Relaxed surfaces of RhTe8Y9 (R-3)

Miller indices refer to the conventional cell with roughly a = 7.4 Å, c = 31.4 Å. A slab's termination, or an adsorbate's site, needn't be the most stable one. Unless it was free, the lattice is the bulk crystal's, which may come from another functional.

A (2-1-16) slab (3 Rh, 24 Te and 27 Y atoms), relaxed in RPBE:
54
Lattice="13.2427 0 0 4.4142 13.2063 0 0 0 22.2794" pbc="T T F"
Te 2.23 6.487 7.803
Te 6.651 10.93 7.765
Te 11.003 10.915 7.771
Te 2.119 2.11 7.865
Te 6.728 2.127 7.855
Te 6.544 6.575 7.852
Te 11.104 6.591 7.871
Te 11.018 2.195 7.953
Y 4.115 9.046 8.059
Y 13.532 9.001 8.073
Y 13.488 12.859 8.138
Y 17.407 12.882 8.138
Y 8.819 8.673 8.228
Rh 15.442 10.959 8.162
Y 4.437 4.28 8.25
Y 8.838 4.435 8.322
Y 13.221 4.37 8.323
Y 8.836 13.164 8.558
Y 15.427 10.894 10.909
Te 4.549 8.821 11.034
Te 13.079 8.754 11.034
Te 4.377 4.412 11.147
Y 6.621 6.53 11.14
Y 2.232 6.658 11.126
Te 8.866 8.649 11.132
Y 6.878 11.109 11.117
Y 10.797 11.136 11.115
Te 4.425 13.119 11.141
Rh 8.828 13.133 11.14
Te 13.232 13.148 11.138
Y 2.446 1.924 11.164
Y 6.364 1.951 11.163
Te 8.693 4.24 11.245
Te 13.406 4.306 11.245
Y 11.011 6.402 11.154
Y 11.058 2.166 11.37
Y 8.821 13.102 13.721
Y 4.405 8.626 13.957
Y 13.264 8.69 13.957
Y 8.806 8.78 14.029
Y 9.079 0.179 14.141
Y 12.998 0.202 14.142
Rh 11.043 2.101 14.117
Y 4.424 4.388 14.051
Y 9.128 4.015 14.22
Y 12.953 4.06 14.207
Te 15.468 10.865 14.327
Te 6.699 6.486 14.427
Te 15.381 6.469 14.408
Te 6.514 10.934 14.424
Te 11.123 10.95 14.414
Te 2.24 2.145 14.509
Te 6.591 2.13 14.515
Te 11.012 6.573 14.476

A (2-1-16) slab with H added as an adsorbate (1 H, 3 Rh, 24 Te and 27 Y atoms), relaxed in RPBE with the first 35 atoms held:
55
Lattice="13.2427 0 0 4.4142 13.2063 0 0 0 22.2794" pbc="T T F"
Te 6.651 10.93 6.515
Te 11.003 10.915 6.521
Te 2.119 2.11 6.615
Te 6.728 2.127 6.605
Te 2.23 6.487 6.553
Te 6.544 6.575 6.602
Te 11.104 6.591 6.621
Te 11.018 2.195 6.703
Y 4.115 9.046 6.809
Y 13.532 9.001 6.823
Rh 15.442 10.959 6.912
Y 13.488 12.859 6.888
Y 17.407 12.882 6.888
Y 4.437 4.28 7
Y 8.819 8.673 6.978
Y 8.838 4.435 7.072
Y 13.221 4.37 7.073
Y 8.836 13.164 7.308
Y 15.427 10.894 9.659
Te 4.549 8.821 9.784
Te 13.079 8.754 9.784
Y 2.446 1.924 9.914
Y 6.364 1.951 9.913
Te 4.377 4.412 9.897
Y 11.011 6.402 9.904
Y 6.621 6.53 9.89
Y 2.232 6.658 9.876
Te 8.866 8.649 9.882
Y 6.878 11.109 9.867
Y 10.797 11.136 9.865
Te 4.425 13.119 9.891
Rh 8.828 13.133 9.89
Te 13.232 13.148 9.888
Te 8.693 4.24 9.995
Te 13.406 4.306 9.995
Y 11.058 2.172 10.166
Y 8.823 13.122 12.478
Y 4.427 8.627 12.706
Y 13.279 8.709 12.705
Y 4.432 4.381 12.801
Y 8.784 8.803 12.771
Y 9.125 0.194 12.885
Y 12.978 0.195 12.889
Rh 11.043 2.112 12.948
Y 9.119 4.089 12.974
Y 12.954 4.116 12.964
Te 15.48 10.855 13.086
Te 6.706 6.483 13.185
Te 15.392 6.48 13.16
Te 11.017 6.637 13.206
Te 6.512 10.951 13.188
Te 11.124 10.96 13.161
Te 6.614 2.142 13.28
Te 2.223 2.162 13.269
H 11.044 3.407 14.152
